Relaxed structures from a DFT study of As on Si's site at the C core of the basal 30° Shockley partial in SiC (P63mc)

They can include metastable forms and reference structures, such as a clean host or a free molecule. Learned potentials proposed many of the starting structures, and made any amorphous part.

The defect in the dipole's cell (AsC448Si447, charge -1), relaxed in r2SCAN:
896
Lattice="19.1785 -20.1684 -0.681 18.2296 20.1684 0.7312 0 0 12.3107" pbc="T T T"
Si 20.819 -2.199 0.136
C 15.394 -0.33 0.089
As 11.88 0.277 0.069
C 17.268 -17.957 0.19
Si 20.832 -17.333 0.193
C 20.887 -15.441 0.25
C 20.897 -5.353 0.244
Si 19.107 -4.73 0.232
C 19.053 -2.835 0.163
C 24.431 -2.799 0.187
Si 15.497 -2.223 0.199
Si 26.208 -2.136 0.198
C 15.552 -15.435 0.287
Si 19.114 -14.812 0.262
C 19.144 -12.914 0.297
C 24.504 -12.925 0.32
Si 15.588 -12.292 0.33
Si 20.928 -12.291 0.297
C 15.593 -10.405 0.328
C 20.933 -10.397 0.305
Si 17.371 -9.776 0.305
Si 22.715 -9.763 0.326
C 17.363 -7.881 0.286
C 22.706 -7.86 0.318
Si 15.584 -7.266 0.301
Si 20.919 -7.245 0.285
C 15.565 -5.379 0.274
Si 13.786 -4.768 0.315
Si 24.473 -4.695 0.279
C 13.746 -2.872 0.281
Si 10.248 -2.342 0.339
C 13.808 -12.905 0.369
C 10.257 -10.392 0.429
C 26.288 -10.4 0.385
Si 12.038 -9.778 0.378
C 12.033 -7.895 0.358
Si 10.252 -7.29 0.418
Si 26.284 -7.21 0.392
C 10.249 -5.415 0.422
C 26.28 -5.298 0.359
Si 28.07 -9.765 0.451
C 28.066 -7.853 0.476
Si 8.476 -4.788 0.494
Si 29.895 -4.697 0.542
C 8.486 -2.905 0.531
C 31.672 -5.349 0.595
C 29.939 -2.801 0.603
Si 4.995 -2.219 0.647
Si 8.637 0.265 0.59
C 3.219 -2.846 0.662
Si 31.753 -2.19 0.688
C 5.072 -0.327 0.742
C 31.879 -0.297 0.835
Si 3.321 0.316 0.771
Si 35.42 0.324 0.835
Si 30.142 0.346 0.91
C 3.424 2.203 0.869
Si 7.038 2.791 0.931
C 8.845 2.121 0.976
C 30.2 2.243 1.026
Si 33.739 2.845 0.961
C 7.089 4.688 0.997
Si 5.299 5.338 0.966
Si 7.111 7.864 1.045
Si 28.48 2.971 1.143
Si 10.69 5.304 1.126
Si 32.019 5.371 1.072
C 10.691 7.216 1.128
C 28.489 4.827 1.164
Si 26.71 5.419 1.241
C 26.709 7.297 1.233
Si 12.472 7.858 1.207
Si 28.489 7.902 1.175
C 12.465 9.757 1.215
Si 24.926 10.398 1.228
C 24.928 12.28 1.222
Si 12.471 12.925 1.246
C 24.995 2.253 1.315
C 12.496 4.696 1.257
C 23.181 4.753 1.322
Si 16.077 5.352 1.326
Si 21.404 5.372 1.342
C 16.053 7.247 1.283
C 21.384 7.264 1.309
Si 17.828 7.877 1.304
Si 23.154 7.896 1.285
C 17.818 9.766 1.291
C 23.149 9.776 1.265
Si 14.248 10.392 1.26
Si 19.596 10.4 1.291
C 14.252 12.292 1.279
C 19.602 12.292 1.297
Si 17.826 12.916 1.306
Si 23.157 12.908 1.268
C 17.852 14.805 1.337
C 23.173 14.791 1.298
Si 16.08 15.439 1.336
Si 21.408 15.431 1.334
Si 25.073 0.353 1.437
C 14.335 2.192 1.415
C 19.702 2.216 1.425
Si 12.528 2.814 1.363
Si 17.915 2.839 1.423
Si 23.222 2.865 1.371
C 17.865 4.727 1.356
C 16.131 17.334 1.397
Si 17.921 17.966 1.414
C 23.341 -0.297 1.527
Si 19.807 0.321 1.535
C 18.001 19.859 1.491
C 18.059 -0.323 1.577
Si 14.484 0.305 1.612
C 19.93 -17.959 1.717
Si 18.166 -17.328 1.737
C 16.396 -2.849 1.738
C 21.73 -2.822 1.698
Si 18.153 -2.212 1.69
Si 23.501 -2.181 1.691
C 12.699 -0.379 1.748
C 18.215 -15.439 1.795
Si 16.448 -14.808 1.826
Si 21.792 -14.816 1.799
C 21.821 -12.915 1.834
Si 18.255 -12.293 1.84
C 18.261 -10.403 1.843
Si 20.04 -9.769 1.841
C 14.695 -7.883 1.849
C 20.031 -7.872 1.826
Si 18.249 -7.256 1.818
C 18.227 -5.366 1.783
C 23.582 -5.334 1.821
Si 16.444 -4.743 1.796
Si 21.783 -4.718 1.777
C 27.206 -2.72 1.817
Si 12.84 -2.271 1.821
C 16.474 -12.913 1.86
Si 12.927 -12.279 1.918
Si 23.608 -12.294 1.856
C 12.928 -10.399 1.909
C 23.611 -10.395 1.871
Si 14.704 -9.776 1.87
Si 25.394 -9.758 1.915
C 25.387 -7.846 1.92
Si 12.914 -7.273 1.886
Si 23.597 -7.23 1.862
C 12.895 -5.383 1.871
Si 11.113 -4.767 1.946
Si 27.191 -4.653 1.904
Si 9.364 -9.777 1.976
C 9.361 -7.9 1.962
Si 7.588 -7.277 2.021
Si 28.965 -7.222 2.033
C 7.597 -5.4 2.044
C 11.07 -2.833 1.952
C 28.975 -5.316 2.05
Si 5.836 -4.75 2.103
Si 7.662 -2.256 2.116
Si 29.052 -2.157 2.143
Si 32.581 -4.721 2.158
C 5.876 -2.856 2.159
C 32.631 -2.825 2.226
Si 2.346 -2.206 2.212
C 7.826 -0.366 2.191
Si 34.431 -2.199 2.264
C 2.418 -0.314 2.288
Si 0.666 0.322 2.312
Si 6.019 0.293 2.272
Si 27.635 0.55 2.347
C 34.519 -0.306 2.363
Si 32.762 0.332 2.401
C 6.123 2.177 2.438
Si 4.341 2.823 2.425
C 29.273 -0.292 2.454
C 32.844 2.219 2.495
C 4.393 4.716 2.488
Si 9.778 2.738 2.61
Si 31.093 2.861 2.567
C 9.789 4.652 2.629
C 31.125 4.75 2.616
Si 7.998 5.315 2.562
C 8.009 7.226 2.589
C 27.617 2.369 2.706
Si 29.371 5.416 2.696
C 29.378 7.295 2.706
Si 9.792 7.853 2.657
C 9.787 9.759 2.68
Si 11.569 10.396 2.745
Si 25.851 2.918 2.825
C 25.826 4.791 2.799
Si 13.396 5.338 2.801
Si 24.054 5.396 2.845
C 13.376 7.236 2.762
C 18.721 7.256 2.85
C 24.043 7.282 2.821
Si 15.155 7.869 2.811
Si 20.494 7.885 2.846
Si 25.818 7.902 2.778
C 15.144 9.761 2.805
C 20.486 9.77 2.828
C 25.815 9.777 2.759
Si 16.925 10.396 2.827
Si 22.262 10.402 2.809
C 11.569 12.302 2.77
C 16.931 12.292 2.84
C 22.267 12.29 2.809
Si 15.152 12.917 2.828
Si 20.494 12.916 2.837
C 11.604 2.132 2.878
C 22.353 2.23 2.929
Si 15.239 2.83 2.949
C 15.19 4.716 2.866
C 20.526 4.736 2.893
Si 18.746 5.362 2.889
C 15.177 14.808 2.86
C 20.516 14.801 2.867
Si 18.748 15.437 2.885
C 18.794 17.33 2.942
C 26.053 -0.247 2.991
Si 22.446 0.336 3.047
C 17.035 2.206 2.971
Si 20.575 2.848 2.951
C 15.409 -0.337 3.14
C 20.699 -0.311 3.094
Si 17.156 0.311 3.093
C 19.051 -2.835 3.243
Si 20.816 -2.199 3.216
C 17.268 -17.956 3.267
Si 20.833 -17.333 3.268
C 20.888 -15.442 3.327
Si 19.114 -14.812 3.339
C 15.566 -5.381 3.349
C 20.896 -5.354 3.323
Si 19.106 -4.731 3.311
C 13.75 -2.879 3.344
C 24.448 -2.787 3.263
Si 15.498 -2.227 3.266
Si 26.236 -2.117 3.282
Si 11.784 0.263 3.325
C 15.553 -15.434 3.364
C 13.809 -12.905 3.446
C 19.144 -12.914 3.374
C 24.502 -12.922 3.397
Si 15.588 -12.292 3.406
Si 20.928 -12.291 3.374
C 15.594 -10.405 3.403
C 20.933 -10.398 3.383
Si 17.371 -9.776 3.382
Si 22.715 -9.764 3.403
C 12.033 -7.895 3.435
C 17.363 -7.882 3.362
C 22.705 -7.862 3.396
Si 15.585 -7.267 3.378
Si 20.919 -7.246 3.364
C 26.282 -5.298 3.435
Si 13.787 -4.769 3.391
Si 24.479 -4.689 3.357
C 10.256 -10.391 3.507
C 26.288 -10.4 3.463
Si 12.037 -9.778 3.454
Si 28.07 -9.765 3.529
Si 10.252 -7.29 3.486
Si 26.285 -7.21 3.468
C 10.247 -5.418 3.493
C 28.066 -7.853 3.553
Si 8.475 -4.791 3.583
Si 29.893 -4.698 3.625
C 8.475 -2.917 3.643
Si 10.228 -2.315 3.602
C 31.672 -5.349 3.673
C 3.219 -2.845 3.733
C 29.935 -2.803 3.693
Si 4.997 -2.219 3.716
Si 31.748 -2.185 3.773
C 5.08 -0.326 3.786
Si 3.325 0.316 3.829
Si 8.588 0.27 3.838
C 31.859 -0.293 3.932
Si 35.422 0.324 3.913
C 3.426 2.203 3.943
Si 30.102 0.354 4.005
Si 7.029 2.806 4.017
Si 33.739 2.845 4.038
Si 5.297 5.342 4.044
C 8.811 2.143 4.075
C 30.203 2.241 4.11
C 7.081 4.698 4.076
Si 32.02 5.371 4.149
Si 7.111 7.863 4.122
C 10.215 -0.503 4.165
Si 28.474 2.927 4.229
C 28.485 4.803 4.246
Si 10.694 5.301 4.199
C 10.692 7.215 4.204
C 12.501 4.691 4.326
Si 26.713 5.413 4.32
C 26.71 7.294 4.311
Si 12.472 7.857 4.285
Si 28.489 7.904 4.253
C 12.465 9.757 4.293
C 23.149 9.776 4.342
Si 14.248 10.392 4.338
Si 24.926 10.399 4.305
C 24.928 12.281 4.298
Si 12.471 12.925 4.324
Si 23.157 12.909 4.343
C 24.995 2.262 4.389
Si 12.534 2.799 4.417
Si 23.222 2.866 4.446
C 17.864 4.726 4.435
C 23.181 4.754 4.399
Si 16.075 5.35 4.405
Si 21.404 5.373 4.419
C 16.052 7.246 4.362
C 21.384 7.265 4.387
Si 17.828 7.877 4.382
Si 23.154 7.896 4.362
C 17.818 9.766 4.368
Si 19.596 10.4 4.369
C 14.252 12.292 4.357
C 19.602 12.292 4.375
Si 17.826 12.916 4.384
C 17.852 14.804 4.415
C 23.173 14.792 4.371
Si 16.08 15.439 4.414
Si 21.408 15.432 4.409
Si 25.112 0.37 4.498
C 14.354 2.192 4.488
C 19.701 2.216 4.504
Si 17.913 2.837 4.502
C 16.132 17.333 4.475
Si 17.921 17.966 4.492
C 23.362 -0.288 4.587
Si 19.798 0.32 4.615
C 18.002 19.859 4.57
C 18.043 -0.322 4.658
Si 14.539 0.299 4.668
C 19.932 -17.96 4.795
Si 18.167 -17.329 4.815
C 16.386 -2.845 4.817
C 21.734 -2.82 4.773
Si 18.146 -2.211 4.769
Si 23.506 -2.173 4.764
C 12.852 -0.373 4.757
C 18.216 -15.439 4.872
Si 16.448 -14.808 4.904
Si 21.79 -14.812 4.877
C 16.473 -12.913 4.938
C 21.82 -12.912 4.912
Si 18.255 -12.293 4.918
Si 23.608 -12.294 4.934
C 18.261 -10.402 4.921
C 23.611 -10.395 4.949
Si 14.709 -9.781 4.947
Si 20.04 -9.77 4.919
C 14.705 -7.896 4.926
C 20.03 -7.872 4.904
Si 18.247 -7.256 4.896
Si 23.598 -7.23 4.938
C 12.927 -5.423 4.948
C 18.223 -5.366 4.861
C 23.583 -5.334 4.895
Si 16.439 -4.741 4.875
Si 21.785 -4.716 4.854
C 27.197 -2.73 4.898
Si 12.877 -2.267 4.889
Si 12.927 -12.278 4.995
C 12.929 -10.398 4.987
Si 25.394 -9.758 4.992
C 9.364 -7.892 5.041
C 25.388 -7.845 4.997
Si 12.93 -7.292 4.963
Si 11.154 -4.84 5.019
Si 27.188 -4.656 4.982
C 11.169 -3.009 5.022
Si 9.366 -9.773 5.054
Si 7.587 -7.279 5.1
Si 28.964 -7.223 5.111
C 7.589 -5.406 5.124
C 28.973 -5.32 5.129
Si 5.827 -4.755 5.181
Si 32.582 -4.722 5.235
C 5.843 -2.87 5.239
Si 7.6 -2.249 5.196
Si 29.022 -2.146 5.222
C 32.636 -2.828 5.302
Si 2.353 -2.207 5.289
Si 34.433 -2.199 5.34
C 7.613 -0.359 5.29
C 2.437 -0.314 5.365
C 34.526 -0.306 5.438
Si 0.674 0.321 5.389
Si 5.926 0.307 5.362
C 29.16 -0.262 5.515
Si 32.774 0.333 5.47
C 6.1 2.189 5.518
Si 4.332 2.834 5.504
C 32.847 2.221 5.573
Si 31.097 2.863 5.641
C 4.388 4.723 5.566
Si 8.001 5.314 5.638
Si 9.797 2.749 5.678
C 9.795 4.658 5.705
C 31.126 4.752 5.693
C 8.01 7.226 5.667
Si 9.793 7.851 5.734
C 27.589 2.372 5.779
Si 29.373 5.418 5.765
C 13.374 7.231 5.839
C 29.379 7.296 5.78
C 9.787 9.758 5.757
C 25.816 9.779 5.836
Si 11.569 10.395 5.822
C 11.569 12.302 5.848
C 10.242 -0.514 5.902
C 11.635 2.153 5.94
Si 25.836 2.929 5.9
C 15.188 4.714 5.946
C 25.82 4.798 5.878
Si 13.392 5.33 5.878
Si 24.051 5.4 5.922
C 18.722 7.256 5.927
C 24.042 7.284 5.899
Si 15.153 7.867 5.888
Si 20.494 7.885 5.923
Si 25.819 7.903 5.855
C 15.144 9.76 5.883
C 20.486 9.771 5.906
Si 16.925 10.395 5.905
Si 22.262 10.403 5.886
C 16.931 12.291 5.917
C 22.268 12.292 5.887
Si 15.152 12.917 5.906
Si 20.495 12.916 5.914
C 15.178 14.807 5.937
C 20.517 14.802 5.945
C 25.946 -0.284 6.047
C 22.357 2.23 6.006
Si 15.234 2.826 6.025
Si 20.577 2.848 6.028
C 20.527 4.736 5.97
Si 18.747 5.362 5.966
Si 18.749 15.438 5.963
C 18.797 17.331 6.02
Si 22.457 0.336 6.114
Si 27.589 0.554 6.143
C 17.032 2.206 6.053
C 15.397 -0.331 6.246
C 20.707 -0.311 6.167
Si 11.867 0.268 6.203
Si 17.147 0.312 6.188
C 17.268 -17.957 6.345
Si 20.832 -17.333 6.348
C 19.053 -2.835 6.318
C 24.431 -2.799 6.342
Si 20.819 -2.199 6.291
C 15.552 -15.435 6.443
C 20.887 -15.441 6.405
Si 19.114 -14.812 6.417
C 17.362 -7.881 6.442
Si 20.919 -7.245 6.441
C 15.563 -5.378 6.43
C 20.897 -5.353 6.4
Si 19.107 -4.73 6.387
Si 24.473 -4.695 6.435
C 13.745 -2.867 6.437
Si 15.494 -2.22 6.354
Si 26.208 -2.136 6.353
C 13.808 -12.905 6.524
C 19.144 -12.914 6.452
C 24.504 -12.925 6.475
Si 15.588 -12.292 6.485
Si 20.928 -12.291 6.452
C 15.593 -10.405 6.483
C 20.933 -10.397 6.461
C 26.288 -10.4 6.54
Si 12.037 -9.778 6.534
Si 17.371 -9.775 6.46
Si 22.715 -9.763 6.481
C 12.033 -7.895 6.514
C 22.706 -7.86 6.474
Si 15.584 -7.265 6.456
Si 26.284 -7.21 6.547
C 26.28 -5.298 6.514
Si 13.784 -4.761 6.47
Si 10.248 -2.317 6.493
C 10.257 -10.392 6.584
Si 28.07 -9.765 6.606
C 28.066 -7.853 6.631
Si 10.253 -7.288 6.573
C 10.249 -5.415 6.577
Si 8.478 -4.786 6.65
Si 29.895 -4.697 6.698
C 8.487 -2.907 6.688
Si 8.66 0.254 6.742
C 31.672 -5.349 6.75
C 3.219 -2.846 6.817
C 29.939 -2.801 6.758
Si 4.995 -2.219 6.801
Si 31.753 -2.19 6.844
C 5.072 -0.327 6.897
Si 3.322 0.316 6.927
C 31.879 -0.297 6.991
Si 35.42 0.324 6.99
C 3.424 2.203 7.024
Si 30.142 0.346 7.065
C 8.844 2.119 7.135
Si 7.043 2.789 7.085
Si 33.739 2.845 7.116
Si 5.3 5.337 7.121
C 30.2 2.243 7.181
C 7.09 4.688 7.152
Si 32.019 5.371 7.227
Si 7.112 7.863 7.199
Si 28.48 2.971 7.298
C 28.489 4.827 7.319
Si 10.693 5.299 7.278
C 10.691 7.215 7.283
Si 28.489 7.902 7.33
C 12.496 4.687 7.41
Si 26.71 5.419 7.397
C 16.053 7.247 7.439
C 26.709 7.297 7.389
Si 12.471 7.857 7.361
Si 23.154 7.896 7.44
C 12.465 9.757 7.37
C 17.818 9.766 7.446
C 23.149 9.776 7.42
Si 14.248 10.392 7.415
Si 19.596 10.4 7.446
Si 24.926 10.398 7.383
C 14.252 12.292 7.435
C 24.928 12.28 7.377
Si 12.471 12.925 7.401
Si 23.157 12.909 7.423
C 24.995 2.253 7.47
Si 12.517 2.791 7.492
Si 23.222 2.865 7.526
C 17.865 4.727 7.512
C 23.181 4.753 7.477
Si 16.076 5.351 7.48
Si 21.404 5.372 7.497
C 21.384 7.264 7.465
Si 17.828 7.877 7.459
C 19.602 12.292 7.452
Si 17.826 12.916 7.461
C 17.852 14.805 7.492
C 23.173 14.791 7.453
Si 16.08 15.439 7.491
Si 21.408 15.431 7.489
Si 25.073 0.353 7.593
C 14.336 2.192 7.57
C 19.703 2.216 7.581
Si 17.916 2.838 7.578
C 16.131 17.334 7.553
Si 17.921 17.966 7.569
C 18.001 19.859 7.647
C 18.059 -0.323 7.732
C 23.342 -0.297 7.682
Si 19.807 0.321 7.691
Si 18.153 -2.211 7.845
Si 23.501 -2.181 7.846
Si 14.453 0.302 7.754
C 19.93 -17.959 7.872
Si 18.166 -17.328 7.893
C 18.226 -5.366 7.938
Si 21.783 -4.718 7.933
C 16.396 -2.848 7.893
C 21.73 -2.822 7.853
C 12.666 -0.356 7.851
C 18.215 -15.439 7.95
Si 16.448 -14.808 7.982
Si 21.793 -14.816 7.954
C 16.474 -12.913 8.015
C 21.822 -12.915 7.99
Si 18.255 -12.293 7.995
Si 23.608 -12.294 8.011
C 18.261 -10.402 7.998
C 23.611 -10.395 8.026
Si 14.704 -9.775 8.025
Si 20.04 -9.769 7.996
C 14.695 -7.883 8.004
C 20.031 -7.872 7.981
Si 12.914 -7.271 8.04
Si 18.249 -7.255 7.973
Si 23.597 -7.23 8.017
C 12.894 -5.382 8.025
C 23.582 -5.333 7.976
Si 16.444 -4.742 7.95
C 27.206 -2.72 7.972
Si 12.831 -2.238 7.965
Si 12.927 -12.279 8.073
C 12.928 -10.399 8.064
Si 9.364 -9.777 8.131
Si 25.393 -9.758 8.07
C 9.361 -7.9 8.117
C 25.387 -7.846 8.075
Si 11.114 -4.762 8.099
Si 27.191 -4.653 8.059
C 11.069 -2.833 8.107
Si 7.588 -7.277 8.176
Si 28.965 -7.222 8.188
C 7.597 -5.402 8.199
C 28.975 -5.316 8.206
Si 5.836 -4.75 8.258
Si 32.581 -4.721 8.313
C 5.875 -2.857 8.315
Si 7.662 -2.258 8.268
Si 29.052 -2.157 8.299
C 7.825 -0.368 8.345
C 32.631 -2.825 8.381
Si 2.346 -2.206 8.367
Si 34.431 -2.199 8.419
C 2.419 -0.314 8.444
Si 6.021 0.292 8.425
C 34.519 -0.306 8.518
Si 0.666 0.322 8.467
Si 27.634 0.55 8.503
C 29.273 -0.292 8.609
Si 32.762 0.332 8.556
C 6.122 2.176 8.592
Si 4.341 2.823 8.58
C 4.394 4.715 8.643
C 32.844 2.219 8.651
Si 31.093 2.861 8.722
Si 7.998 5.315 8.716
C 8.009 7.227 8.744
Si 9.775 2.74 8.758
C 9.789 4.654 8.784
C 31.125 4.75 8.771
Si 9.792 7.853 8.811
C 9.787 9.758 8.835
C 27.617 2.369 8.861
Si 13.396 5.336 8.948
Si 29.371 5.416 8.851
C 13.376 7.235 8.915
C 29.378 7.295 8.861
Si 25.818 7.902 8.933
C 25.815 9.777 8.914
Si 11.569 10.395 8.899
C 11.569 12.302 8.925
C 11.6 2.137 9.032
Si 25.851 2.918 8.98
C 15.19 4.715 9.021
C 20.526 4.736 9.048
C 25.826 4.791 8.954
Si 18.746 5.362 9.044
Si 24.054 5.396 9
C 18.721 7.256 9.005
C 24.043 7.282 8.977
Si 15.155 7.868 8.965
Si 20.494 7.885 9.001
C 15.144 9.76 8.961
C 20.486 9.77 8.984
Si 16.925 10.396 8.982
Si 22.262 10.402 8.964
C 16.931 12.291 8.995
C 22.267 12.29 8.964
Si 15.152 12.917 8.983
Si 20.494 12.916 8.992
C 15.177 14.808 9.015
C 20.516 14.801 9.022
Si 18.748 15.437 9.04
C 26.053 -0.247 9.146
C 17.034 2.206 9.126
C 22.353 2.23 9.084
Si 15.239 2.828 9.096
Si 20.575 2.848 9.106
C 18.794 17.33 9.097
C 20.699 -0.311 9.249
Si 17.152 0.311 9.244
Si 22.446 0.336 9.202
C 15.402 -0.336 9.288
C 17.268 -17.956 9.423
Si 20.833 -17.333 9.423
C 19.051 -2.835 9.399
C 24.448 -2.787 9.419
Si 15.497 -2.225 9.418
Si 20.816 -2.199 9.371
Si 26.236 -2.117 9.437
Si 11.78 0.265 9.425
C 15.553 -15.434 9.52
C 20.888 -15.442 9.483
Si 19.114 -14.812 9.494
C 19.144 -12.914 9.53
Si 20.928 -12.291 9.529
C 20.933 -10.397 9.538
Si 17.371 -9.775 9.537
C 17.363 -7.881 9.518
Si 15.584 -7.266 9.533
Si 20.919 -7.245 9.519
C 15.565 -5.379 9.504
C 20.896 -5.354 9.479
Si 13.786 -4.766 9.541
Si 19.106 -4.73 9.466
Si 24.479 -4.689 9.512
C 13.747 -2.871 9.491
C 13.809 -12.905 9.601
C 24.502 -12.922 9.553
Si 15.588 -12.292 9.561
C 15.594 -10.405 9.558
C 26.288 -10.399 9.618
Si 12.038 -9.778 9.609
Si 22.715 -9.764 9.559
C 12.033 -7.895 9.59
C 22.705 -7.862 9.552
Si 10.252 -7.291 9.641
Si 26.285 -7.21 9.624
C 10.247 -5.418 9.647
C 26.282 -5.298 9.59
C 10.256 -10.391 9.662
Si 28.07 -9.765 9.683
C 28.066 -7.853 9.708
Si 8.474 -4.793 9.737
Si 10.227 -2.321 9.747
C 31.672 -5.349 9.829
Si 29.893 -4.698 9.78
C 8.474 -2.919 9.798
C 29.935 -2.803 9.848
C 3.219 -2.845 9.889
Si 4.996 -2.219 9.87
Si 31.748 -2.185 9.928
C 5.081 -0.327 9.941
Si 3.325 0.315 9.984
Si 8.582 0.27 9.985
C 31.859 -0.293 10.087
Si 35.422 0.324 10.068
C 3.426 2.203 10.098
Si 30.102 0.354 10.16
C 8.808 2.144 10.227
Si 7.024 2.807 10.169
Si 33.74 2.845 10.194
C 7.081 4.699 10.231
Si 5.296 5.342 10.199
C 10.212 -0.506 10.315
C 30.203 2.241 10.265
Si 32.02 5.371 10.304
Si 7.111 7.864 10.277
Si 28.474 2.927 10.385
C 28.485 4.803 10.401
Si 10.693 5.303 10.351
C 10.692 7.216 10.359
Si 12.472 7.857 10.439
Si 28.489 7.904 10.408
C 12.465 9.756 10.447
C 24.995 2.262 10.545
Si 12.538 2.81 10.544
C 12.502 4.696 10.481
Si 26.713 5.413 10.475
C 16.052 7.246 10.517
C 21.384 7.265 10.542
C 26.71 7.294 10.466
Si 17.828 7.877 10.537
Si 23.154 7.896 10.517
C 17.818 9.765 10.524
C 23.149 9.776 10.498
Si 14.248 10.392 10.493
Si 19.596 10.399 10.524
Si 24.926 10.399 10.46
C 14.252 12.292 10.512
C 19.602 12.292 10.53
C 24.928 12.281 10.454
Si 12.471 12.925 10.479
Si 17.826 12.916 10.539
Si 23.157 12.909 10.499
C 23.173 14.791 10.526
C 14.351 2.193 10.643
Si 23.222 2.866 10.601
C 17.863 4.726 10.59
C 23.181 4.754 10.554
Si 16.075 5.35 10.558
Si 21.404 5.373 10.574
C 17.852 14.804 10.57
Si 16.08 15.439 10.569
Si 21.408 15.432 10.564
C 16.132 17.333 10.63
Si 17.921 17.966 10.647
C 23.362 -0.288 10.743
Si 25.112 0.37 10.653
C 19.7 2.216 10.66
Si 17.913 2.837 10.656
C 18.002 19.859 10.726
C 18.041 -0.321 10.812
Si 14.556 0.306 10.815
Si 19.798 0.32 10.77
C 19.932 -17.96 10.95
C 21.734 -2.82 10.928
Si 18.146 -2.21 10.924
Si 23.506 -2.173 10.919
C 12.857 -0.385 10.88
Si 18.167 -17.329 10.97
C 18.216 -15.439 11.028
Si 21.789 -14.812 11.033
C 18.223 -5.365 11.016
Si 16.439 -4.741 11.029
Si 21.785 -4.716 11.009
C 16.385 -2.845 10.972
Si 12.88 -2.294 11.039
Si 16.448 -14.808 11.06
C 16.473 -12.913 11.093
C 21.82 -12.912 11.068
Si 12.927 -12.278 11.15
Si 18.255 -12.293 11.073
Si 23.608 -12.294 11.089
C 12.929 -10.398 11.142
C 18.26 -10.402 11.076
C 23.611 -10.394 11.105
Si 14.709 -9.781 11.102
Si 20.04 -9.77 11.074
Si 25.394 -9.758 11.148
C 14.706 -7.896 11.081
C 20.03 -7.872 11.059
Si 12.93 -7.292 11.118
Si 18.247 -7.255 11.051
Si 23.598 -7.23 11.093
C 12.928 -5.422 11.102
C 23.583 -5.334 11.05
Si 27.188 -4.656 11.137
C 27.197 -2.73 11.053
Si 9.366 -9.773 11.209
C 9.364 -7.892 11.196
C 25.388 -7.845 11.153
Si 11.153 -4.846 11.173
C 11.167 -3.011 11.174
Si 7.587 -7.279 11.255
Si 28.964 -7.223 11.266
C 7.589 -5.406 11.279
C 28.973 -5.32 11.284
Si 5.825 -4.757 11.336
Si 7.597 -2.252 11.348
Si 32.582 -4.722 11.39
C 5.842 -2.871 11.394
Si 2.353 -2.206 11.445
Si 29.022 -2.146 11.378
C 7.614 -0.361 11.444
C 32.636 -2.828 11.457
Si 34.433 -2.199 11.496
C 2.437 -0.314 11.52
Si 0.673 0.321 11.545
Si 5.924 0.306 11.517
C 34.526 -0.306 11.593
Si 32.774 0.333 11.625
C 29.16 -0.262 11.67
C 6.099 2.189 11.673
C 32.847 2.221 11.728
Si 4.331 2.834 11.66
C 4.388 4.723 11.721
Si 9.77 2.765 11.822
Si 31.097 2.863 11.796
C 31.126 4.752 11.848
Si 7.996 5.319 11.794
C 8.009 7.228 11.822
C 27.589 2.372 11.934
C 9.794 4.665 11.862
Si 29.373 5.418 11.92
C 29.379 7.296 11.935
Si 9.793 7.853 11.889
C 9.787 9.758 11.913
C 10.216 -0.522 12.019
C 25.82 4.798 12.033
Si 13.394 5.333 12.033
C 13.374 7.233 11.995
Si 15.154 7.868 12.044
Si 25.819 7.903 12.01
C 15.144 9.76 12.038
C 25.816 9.779 11.992
Si 11.569 10.396 11.977
Si 22.262 10.403 12.042
C 11.569 12.302 12.003
C 22.268 12.291 12.042
C 11.632 2.209 12.091
Si 25.836 2.929 12.055
C 15.188 4.715 12.102
C 20.527 4.736 12.125
Si 18.746 5.362 12.121
Si 24.051 5.4 12.078
C 18.721 7.256 12.082
C 24.042 7.284 12.054
Si 20.494 7.885 12.079
C 20.486 9.771 12.062
Si 16.925 10.395 12.06
C 16.931 12.291 12.072
Si 15.152 12.917 12.061
Si 20.495 12.916 12.069
C 15.178 14.807 12.093
C 20.517 14.802 12.1
Si 18.749 15.438 12.118
C 25.946 -0.285 12.202
C 17.031 2.206 12.208
C 22.357 2.23 12.161
Si 15.235 2.83 12.18
Si 20.577 2.848 12.183
C 18.797 17.331 12.175
C 20.706 -0.311 12.322
Si 17.15 0.312 12.342
Si 22.457 0.336 12.269
Si 27.589 0.554 12.298
